Relaxed structures: I4/mmm BaO2(001) on P63mc ZnO(11-20)

2 cells of BaO2(001) on 1 of ZnO(11-20), with [1-10] along [0001]; the film is strained by +4.4% and −3.0% in the plane and +0.1% along its normal. The learned potential PET-MAD placed the film on the substrate, for up to three pairs of terminations. DFT then relaxed up to 6 Å on each side of the interface, with the rest of the substrate held and the rest of the film rigid, and the same atoms of each slab alone.

The interface (12 Ba, 52 O and 28 Zn atoms), relaxed in r2SCAN+rVV10:
92
Lattice="5.2019 0 0 0 5.5981 0 0 0 56" pbc="T T F"
O 3.242 0.98 7.369
O 0.642 4.628 7.372
Zn 5.065 0.711 7.615
Zn 2.465 4.895 7.617
Zn 2.601 1.911 8.94
Zn 0 3.692 8.938
O 0.631 1.843 8.991
O 3.232 3.761 8.99
O 3.218 0.95 10.587
Zn 5.193 0.916 10.621
O 0.618 4.651 10.588
Zn 2.592 4.683 10.622
O 0.627 1.866 12.21
Zn 2.603 1.866 12.21
Zn 0.002 3.732 12.21
O 3.228 3.732 12.21
Zn 0.002 0.933 13.826
O 3.228 0.933 13.826
O 0.627 4.665 13.826
Zn 2.603 4.665 13.826
O 0.627 1.866 15.442
Zn 2.603 1.866 15.442
Zn 0.002 3.732 15.442
O 3.228 3.732 15.442
Zn 0.002 0.933 17.058
O 3.228 0.933 17.058
O 0.627 4.665 17.058
Zn 2.603 4.665 17.058
O 0.627 1.866 18.674
Zn 2.603 1.866 18.674
Zn 0.002 3.732 18.674
O 3.228 3.732 18.674
Zn 0.002 0.933 20.29
O 3.228 0.933 20.29
O 0.627 4.665 20.29
Zn 2.603 4.665 20.29
O 0.627 1.866 21.906
Zn 2.603 1.866 21.906
Zn 0.002 3.732 21.906
O 3.228 3.732 21.906
Zn 0.002 0.93 23.517
O 3.23 0.931 23.516
O 0.629 4.666 23.516
Zn 2.603 4.667 23.518
O 0.629 1.861 25.126
Zn 2.602 1.872 25.12
Zn 0.001 3.723 25.12
O 3.231 3.734 25.126
O 3.237 0.933 26.738
O 0.636 4.661 26.738
Zn 0.007 0.92 26.755
Zn 2.608 4.674 26.755
Zn 2.56 1.948 28.241
Zn 5.162 3.646 28.241
O 0.64 1.85 28.324
O 3.241 3.743 28.323
O 3.078 1.139 30.078
O 0.478 4.456 30.076
Ba 0.403 1.373 30.882
Ba 3.003 4.218 30.88
O 2.994 1.483 31.532
O 0.394 4.111 31.53
O 0.419 1.388 33.536
O 3.02 4.213 33.536
Ba 3.02 1.399 34.267
Ba 0.42 4.198 34.268
O 0.419 1.402 35.015
O 3.02 4.201 35.015
O 3.02 1.402 36.934
O 0.419 4.201 36.934
Ba 0.419 1.402 37.68
Ba 3.02 4.201 37.68
O 3.02 1.402 38.426
O 0.419 4.201 38.426
O 0.419 1.402 40.346
O 3.02 4.201 40.346
Ba 3.02 1.402 41.092
Ba 0.419 4.201 41.092
O 0.419 1.402 41.838
O 3.02 4.201 41.838
O 3.02 1.402 43.757
O 0.419 4.201 43.757
Ba 0.418 1.398 44.492
Ba 3.019 4.197 44.492
O 3.018 1.402 45.237
O 0.417 4.201 45.237
O 0.417 1.399 47.132
O 3.018 4.198 47.132
Ba 3.019 1.389 47.869
Ba 0.418 4.188 47.869
O 0.418 1.39 48.627
O 3.019 4.189 48.627

The strained slab of I4/mmm BaO2(001) alone (12 Ba and 24 O atoms), relaxed in r2SCAN+rVV10:
36
Lattice="5.2019 0 0 0 5.5981 0 0 0 32" pbc="T T F"
O 3.019 1.395 6.747
O 0.419 4.197 6.748
Ba 0.419 1.399 7.518
Ba 3.02 4.199 7.52
O 3.019 1.398 8.238
O 0.418 4.201 8.238
O 0.419 1.406 10.15
O 3.02 4.202 10.15
Ba 3.02 1.398 10.888
Ba 0.419 4.197 10.888
O 0.419 1.405 11.629
O 3.02 4.205 11.629
O 3.02 1.405 13.548
O 0.419 4.205 13.548
Ba 0.419 1.405 14.294
Ba 3.02 4.205 14.294
O 3.02 1.405 15.04
O 0.419 4.205 15.04
O 0.419 1.405 16.959
O 3.02 4.205 16.959
Ba 3.02 1.405 17.706
Ba 0.419 4.205 17.706
O 0.419 1.405 18.452
O 3.02 4.205 18.452
O 3.02 1.405 20.371
O 0.419 4.205 20.371
Ba 0.418 1.401 21.106
Ba 3.018 4.2 21.106
O 3.018 1.406 21.851
O 0.417 4.205 21.851
O 0.417 1.402 23.745
O 3.018 4.201 23.745
Ba 3.019 1.392 24.483
Ba 0.418 4.191 24.483
O 0.418 1.394 25.241
O 3.018 4.193 25.241
